Relaxed structures: Sc2Ag6As4O15N

A second N atom was put on O sites at different distances from the first, in N-doped ScAg3As2O8. All runs used one cell of 28 atoms, in which the atoms and the lattice relaxed.

Sc2Ag6As4O15N (Cm), spin-polarized, relaxed in HSE06:
{"group": "Cm", "cell": {"a": 16.526, "b": 5.764, "c": 9.164, "beta": 119.29}, "sites": [["Ag", "2a", 0.0001, 0, 0.9998], ["Ag", "2a", 0.0965, 0, 0.4245], ["Ag", "2a", 0.1061, 0.5, 0.9215], ["Ag", "2a", 0.4005, 0, 0.074], ["Ag", "2a", 0.4025, 0.5, 0.5743], ["Ag", "2a", 0.4999, 0, 0.5032], ["As", "2a", 0.1438, 0.5, 0.3039], ["As", "2a", 0.1473, 0, 0.8033], ["As", "2a", 0.3519, 0.5, 0.1971], ["As", "2a", 0.3569, 0, 0.6977], ["N", "2a", 0.2555, 0.5, 0.9906], ["O", "2a", 0.0425, 0.5, 0.3036], ["O", "2a", 0.0456, 0, 0.8011], ["O", "2a", 0.2315, 0.5, 0.5019], ["O", "2a", 0.2339, 0, 0.0039], ["O", "2a", 0.2724, 0, 0.4974], ["O", "2a", 0.4531, 0.5, 0.1964], ["O", "2a", 0.4604, 0, 0.7068], ["O", "4b", 0.149, 0.2617, 0.2003], ["O", "4b", 0.1527, 0.2309, 0.693], ["O", "4b", 0.3488, 0.2645, 0.3063], ["O", "4b", 0.3502, 0.2351, 0.8034], ["Sc", "2a", 0.2488, 0, 0.2521], ["Sc", "2a", 0.2495, 0.5, 0.7409]]}

Sc2Ag6As4O15N (Cm), spin-polarized, relaxed in PBEsol:
{"group": "Cm", "cell": {"a": 16.005, "b": 5.763, "c": 9.127, "beta": 119.75}, "sites": [["Ag", "2a", 0.0029, 0, 0.9971], ["Ag", "2a", 0.0033, 0.5, 0.5008], ["Ag", "2a", 0.1046, 0, 0.4328], ["Ag", "2a", 0.1076, 0.5, 0.9328], ["Ag", "2a", 0.3829, 0, 0.0731], ["Ag", "2a", 0.3926, 0.5, 0.5684], ["As", "2a", 0.1389, 0.5, 0.2991], ["As", "2a", 0.1449, 0, 0.8033], ["As", "2a", 0.3593, 0.5, 0.2002], ["As", "2a", 0.3599, 0, 0.7006], ["N", "2a", 0.2372, 0, 0.0109], ["O", "2a", 0.0294, 0.5, 0.2862], ["O", "2a", 0.035, 0, 0.7913], ["O", "2a", 0.2282, 0.5, 0.5041], ["O", "2a", 0.2684, 0.5, 0.9957], ["O", "2a", 0.2691, 0, 0.4973], ["O", "2a", 0.4648, 0.5, 0.1991], ["O", "2a", 0.4665, 0, 0.703], ["O", "4b", 0.1464, 0.2643, 0.1919], ["O", "4b", 0.1466, 0.235, 0.6849], ["O", "4b", 0.3545, 0.2687, 0.3151], ["O", "4b", 0.3546, 0.2372, 0.8097], ["Sc", "2a", 0.2495, 0.5, 0.75], ["Sc", "2a", 0.2506, 0, 0.2509]]}

Sc2Ag6As4O15N (Cm), spin-polarized, relaxed in r2SCAN:
{"group": "Cm", "cell": {"a": 16.421, "b": 5.729, "c": 9.14, "beta": 119.36}, "sites": [["Ag", "2a", 0.0965, 0, 0.424], ["Ag", "2a", 0.1058, 0.5, 0.9212], ["Ag", "2a", 0.4014, 0, 0.0748], ["Ag", "2a", 0.4027, 0.5, 0.5737], ["Ag", "2a", 0.4996, 0, 0.5036], ["Ag", "2a", 0.4998, 0.5, 0.9997], ["As", "2a", 0.1438, 0.5, 0.3036], ["As", "2a", 0.1465, 0, 0.8023], ["As", "2a", 0.3521, 0.5, 0.1966], ["As", "2a", 0.3569, 0, 0.6986], ["N", "2a", 0.2543, 0.5, 0.9903], ["O", "2a", 0.0422, 0.5, 0.3059], ["O", "2a", 0.0444, 0, 0.8023], ["O", "2a", 0.2338, 0.5, 0.5019], ["O", "2a", 0.2352, 0, 0.0036], ["O", "2a", 0.2706, 0, 0.4976], ["O", "2a", 0.4543, 0.5, 0.1952], ["O", "2a", 0.4612, 0, 0.7066], ["O", "4b", 0.1477, 0.2606, 0.1971], ["O", "4b", 0.151, 0.2319, 0.6894], ["O", "4b", 0.3504, 0.2634, 0.3092], ["O", "4b", 0.3512, 0.2361, 0.807], ["Sc", "2a", 0.249, 0, 0.2518], ["Sc", "2a", 0.2494, 0.5, 0.7413]]}

ScAg3As2O7N (Cm), close pair, spin-polarized, relaxed in HSE06:
{"group": "Cm", "cell": {"a": 16.204, "b": 5.805, "c": 9.212, "beta": 119.08}, "sites": [["Ag", "2a", 0.1033, 0, 0.4412], ["Ag", "2a", 0.1201, 0.5, 0.9291], ["Ag", "2a", 0.3879, 0, 0.0547], ["Ag", "2a", 0.3992, 0.5, 0.5735], ["Ag", "2a", 0.4932, 0.5, 0.008], ["Ag", "2a", 0.4997, 0, 0.4928], ["As", "2a", 0.1391, 0.5, 0.2942], ["As", "2a", 0.1421, 0, 0.8104], ["As", "2a", 0.3555, 0.5, 0.2035], ["As", "2a", 0.3589, 0, 0.691], ["N", "2a", 0.2753, 0.5, 0.9951], ["N", "2a", 0.4699, 0.5, 0.2156], ["O", "2a", 0.0317, 0.5, 0.2787], ["O", "2a", 0.0393, 0, 0.8118], ["O", "2a", 0.2201, 0.5, 0.4965], ["O", "2a", 0.2299, 0, 0.0085], ["O", "2a", 0.2706, 0, 0.493], ["O", "2a", 0.4655, 0, 0.7047], ["O", "4b", 0.1482, 0.2313, 0.7024], ["O", "4b", 0.1501, 0.2685, 0.1925], ["O", "4b", 0.349, 0.2347, 0.791], ["O", "4b", 0.3521, 0.2669, 0.3141], ["Sc", "2a", 0.2497, 0.5, 0.7453], ["Sc", "2a", 0.2502, 0, 0.2524]]}

ScAg3As2O7N (Cm), close pair, spin-polarized, relaxed in PBEsol:
{"group": "Cm", "cell": {"a": 16.014, "b": 5.74, "c": 9.084, "beta": 118.44}, "sites": [["Ag", "2a", 0.0711, 0, 0.4437], ["Ag", "2a", 0.1155, 0.5, 0.9247], ["Ag", "2a", 0.3964, 0, 0.0668], ["Ag", "2a", 0.4199, 0.5, 0.5617], ["Ag", "2a", 0.4957, 0.5, 0.0081], ["Ag", "2a", 0.4971, 0, 0.4957], ["As", "2a", 0.1401, 0.5, 0.2982], ["As", "2a", 0.1472, 0, 0.8129], ["As", "2a", 0.3489, 0.5, 0.1869], ["As", "2a", 0.362, 0, 0.6973], ["N", "2a", 0.2606, 0.5, 0.9823], ["N", "2a", 0.4651, 0.5, 0.2019], ["O", "2a", 0.0325, 0.5, 0.2942], ["O", "2a", 0.0412, 0, 0.8157], ["O", "2a", 0.2269, 0.5, 0.4986], ["O", "2a", 0.2371, 0, 0.0114], ["O", "2a", 0.2736, 0, 0.4985], ["O", "2a", 0.4713, 0, 0.7093], ["O", "4b", 0.1445, 0.262, 0.1882], ["O", "4b", 0.1488, 0.227, 0.6898], ["O", "4b", 0.3491, 0.2681, 0.3119], ["O", "4b", 0.356, 0.2381, 0.8059], ["Sc", "2a", 0.2495, 0, 0.257], ["Sc", "2a", 0.2514, 0.5, 0.7438]]}

ScAg3As2O7N (Cm), close pair, spin-polarized, relaxed in r2SCAN:
{"group": "Cm", "cell": {"a": 16.101, "b": 5.772, "c": 9.168, "beta": 119.34}, "sites": [["Ag", "2a", 0.1034, 0, 0.4357], ["Ag", "2a", 0.1184, 0.5, 0.9277], ["Ag", "2a", 0.3898, 0, 0.0611], ["Ag", "2a", 0.397, 0.5, 0.57], ["Ag", "2a", 0.4937, 0.5, 0.007], ["Ag", "2a", 0.4993, 0, 0.4961], ["As", "2a", 0.1399, 0.5, 0.2959], ["As", "2a", 0.1406, 0, 0.806], ["As", "2a", 0.3542, 0.5, 0.1971], ["As", "2a", 0.3606, 0, 0.6964], ["N", "2a", 0.2694, 0.5, 0.9909], ["N", "2a", 0.4709, 0.5, 0.2129], ["O", "2a", 0.0327, 0.5, 0.286], ["O", "2a", 0.0372, 0, 0.8097], ["O", "2a", 0.2249, 0.5, 0.4984], ["O", "2a", 0.23, 0, 0.0061], ["O", "2a", 0.2709, 0, 0.4963], ["O", "2a", 0.4681, 0, 0.7091], ["O", "4b", 0.1457, 0.2293, 0.6926], ["O", "4b", 0.1477, 0.2644, 0.1914], ["O", "4b", 0.3524, 0.2361, 0.8], ["O", "4b", 0.3534, 0.2664, 0.3142], ["Sc", "2a", 0.249, 0.5, 0.7485], ["Sc", "2a", 0.2515, 0, 0.2525]]}

ScAg3As2O7N (P1), middle pair, relaxed in HSE06:
28
Lattice="-0.2189 -5.7559 0.2713 4.0719 2.7029 7.154 -9.0427 -0.3589 0.031" pbc="T T T"
Ag -4.548 -2.863 0.169
O -2.258 -2.982 0.618
O -6.924 -0.161 0.989
Ag -3.277 -0.038 1.008
Ag -7.63 -3.285 1.589
O -0.953 -4.727 2.229
As -1.692 -3.192 2.195
O -5.315 -2.004 2.22
As -6.059 -0.484 2.392
O -0.525 -2.005 2.512
O -4.781 0.653 2.464
O -2.937 -3.146 3.291
Sc -0.397 -0.229 3.631
N 1.853 -0.015 3.687
Sc -4.878 -3.286 3.843
O -6.997 -3.354 4.003
O -2.357 -0.373 4.044
O -0.441 -4.094 4.975
As 0.876 -3.03 5.169
N -4.857 -1.463 5.18
O 0.186 -1.477 5.324
As -3.504 -0.278 5.265
O -4.12 1.306 5.268
Ag 2.38 -0.203 5.592
O 1.864 2.256 6.323
Ag -2.011 -3.266 6.444
O -2.658 -0.629 6.686
Ag -5.109 -2.7 7.16

ScAg3As2O7N (P1), middle pair, relaxed in PBEsol:
28
Lattice="-0.2774 -5.6941 0.3536 4.01 2.6069 6.9826 -9.0149 -0.4448 0.1291" pbc="T T T"
Ag -4.58 -2.998 0.308
O -2.419 -2.796 0.705
O -6.92 -0.311 0.919
Ag -3.394 -0.087 0.938
Ag -7.689 -3.332 1.663
O -1.101 -4.774 2.153
As -1.792 -3.192 2.247
O -5.379 -2.176 2.266
As -6.123 -0.619 2.399
O -4.771 0.478 2.482
O -0.526 -2.08 2.555
O -2.988 -3.207 3.416
Sc -0.409 -0.239 3.547
N 1.741 -0.014 3.562
Sc -4.925 -3.402 3.941
O -7.033 -3.428 4.041
O -2.346 -0.461 4.033
O -0.565 -4.017 4.909
As 0.805 -2.984 5.119
N -4.867 -1.605 5.24
O 0.16 -1.397 5.304
As -3.497 -0.429 5.271
O -4.123 1.171 5.306
Ag 2.356 -0.139 5.518
O 1.852 2.202 6.209
Ag -1.975 -3.517 6.496
O -2.631 -0.849 6.706
Ag -5.183 -2.623 7.149

ScAg3As2O7N (P1), middle pair, relaxed in r2SCAN:
28
Lattice="-0.239 -5.7112 0.3042 4.011 2.6536 7.0682 -9.0294 -0.3845 0.1122" pbc="T T T"
Ag -4.559 -2.92 0.255
O -2.35 -2.853 0.682
O -6.948 -0.247 0.962
Ag -3.335 -0.084 0.996
Ag -7.659 -3.3 1.644
O -1.05 -4.738 2.186
As -1.752 -3.174 2.236
O -5.352 -2.06 2.263
As -6.118 -0.533 2.41
O -0.525 -2.041 2.544
O -4.813 0.594 2.472
O -2.961 -3.161 3.38
Sc -0.409 -0.225 3.597
N 1.773 -0.009 3.596
Sc -4.912 -3.32 3.909
O -2.376 -0.4 4.039
O -7.027 -3.352 4.056
O -0.5 -4.039 4.948
As 0.835 -2.983 5.146
N -4.869 -1.524 5.246
O 0.153 -1.427 5.327
As -3.508 -0.347 5.281
O -4.137 1.24 5.318
Ag 2.37 -0.117 5.557
O 1.852 2.235 6.269
Ag -2.001 -3.373 6.48
O -2.646 -0.74 6.702
Ag -5.173 -2.627 7.187

ScAg3As2O7N (Cm), far pair, spin-polarized, relaxed in HSE06:
{"group": "Cm", "cell": {"a": 16.401, "b": 5.781, "c": 9.132, "beta": 118.14}, "sites": [["Ag", "2a", 0.0014, 0, 0.999], ["Ag", "2a", 0.0911, 0, 0.4261], ["Ag", "2a", 0.1043, 0.5, 0.9252], ["Ag", "2a", 0.4017, 0, 0.0735], ["Ag", "2a", 0.406, 0.5, 0.5664], ["Ag", "2a", 0.4991, 0, 0.5073], ["As", "2a", 0.1427, 0.5, 0.3078], ["As", "2a", 0.1481, 0, 0.8035], ["As", "2a", 0.3494, 0.5, 0.1925], ["As", "2a", 0.3585, 0, 0.6969], ["N", "2a", 0.254, 0.5, 0.989], ["N", "2a", 0.4705, 0, 0.7103], ["O", "2a", 0.0407, 0.5, 0.3098], ["O", "2a", 0.0438, 0, 0.7957], ["O", "2a", 0.2307, 0.5, 0.5018], ["O", "2a", 0.2313, 0, 0.0036], ["O", "2a", 0.2739, 0, 0.4995], ["O", "2a", 0.4519, 0.5, 0.1928], ["O", "4b", 0.1475, 0.2613, 0.2045], ["O", "4b", 0.1561, 0.2286, 0.6947], ["O", "4b", 0.3457, 0.2656, 0.3014], ["O", "4b", 0.3523, 0.2364, 0.8021], ["Sc", "2a", 0.2474, 0, 0.2534], ["Sc", "2a", 0.2502, 0.5, 0.7405]]}

ScAg3As2O7N (Cm), far pair, spin-polarized, relaxed in PBEsol:
{"group": "Cm", "cell": {"a": 16.064, "b": 5.763, "c": 9.036, "beta": 119.43}, "sites": [["Ag", "2a", 0.0991, 0, 0.4245], ["Ag", "2a", 0.1083, 0.5, 0.9092], ["Ag", "2a", 0.3971, 0, 0.0733], ["Ag", "2a", 0.4041, 0.5, 0.5733], ["Ag", "2a", 0.4959, 0, 0.504], ["Ag", "2a", 0.4989, 0.5, 0.0021], ["As", "2a", 0.1415, 0.5, 0.3035], ["As", "2a", 0.1467, 0, 0.8002], ["As", "2a", 0.3494, 0.5, 0.194], ["As", "2a", 0.3602, 0, 0.6988], ["N", "2a", 0.2538, 0.5, 0.9878], ["N", "2a", 0.4728, 0, 0.7076], ["O", "2a", 0.0368, 0.5, 0.3085], ["O", "2a", 0.0419, 0, 0.8042], ["O", "2a", 0.2351, 0.5, 0.5041], ["O", "2a", 0.2358, 0, 0.0061], ["O", "2a", 0.2673, 0, 0.4959], ["O", "2a", 0.457, 0.5, 0.1996], ["O", "4b", 0.1432, 0.2633, 0.1898], ["O", "4b", 0.1503, 0.2306, 0.6832], ["O", "4b", 0.3505, 0.2644, 0.3159], ["O", "4b", 0.3549, 0.2346, 0.8122], ["Sc", "2a", 0.2475, 0, 0.2505], ["Sc", "2a", 0.2529, 0.5, 0.751]]}

ScAg3As2O7N (Cm), far pair, spin-polarized, relaxed in r2SCAN:
{"group": "Cm", "cell": {"a": 16.479, "b": 5.723, "c": 9.038, "beta": 119.51}, "sites": [["Ag", "2a", 0.0949, 0, 0.4188], ["Ag", "2a", 0.1018, 0.5, 0.9041], ["Ag", "2a", 0.4037, 0, 0.0778], ["Ag", "2a", 0.4102, 0.5, 0.5857], ["Ag", "2a", 0.4954, 0, 0.5036], ["Ag", "2a", 0.4965, 0.5, 0.9973], ["As", "2a", 0.1431, 0.5, 0.3032], ["As", "2a", 0.1513, 0, 0.8031], ["As", "2a", 0.3483, 0.5, 0.1979], ["As", "2a", 0.3587, 0, 0.6973], ["N", "2a", 0.2497, 0.5, 0.9902], ["N", "2a", 0.4656, 0, 0.7024], ["O", "2a", 0.0437, 0.5, 0.3139], ["O", "2a", 0.0524, 0, 0.8134], ["O", "2a", 0.2355, 0.5, 0.5006], ["O", "2a", 0.2408, 0, 0.0059], ["O", "2a", 0.2676, 0, 0.4963], ["O", "2a", 0.4494, 0.5, 0.1939], ["O", "4b", 0.1438, 0.2622, 0.1906], ["O", "4b", 0.1523, 0.2325, 0.6863], ["O", "4b", 0.3486, 0.263, 0.3138], ["O", "4b", 0.3515, 0.2342, 0.8099], ["Sc", "2a", 0.2464, 0, 0.2506], ["Sc", "2a", 0.2523, 0.5, 0.7431]]}
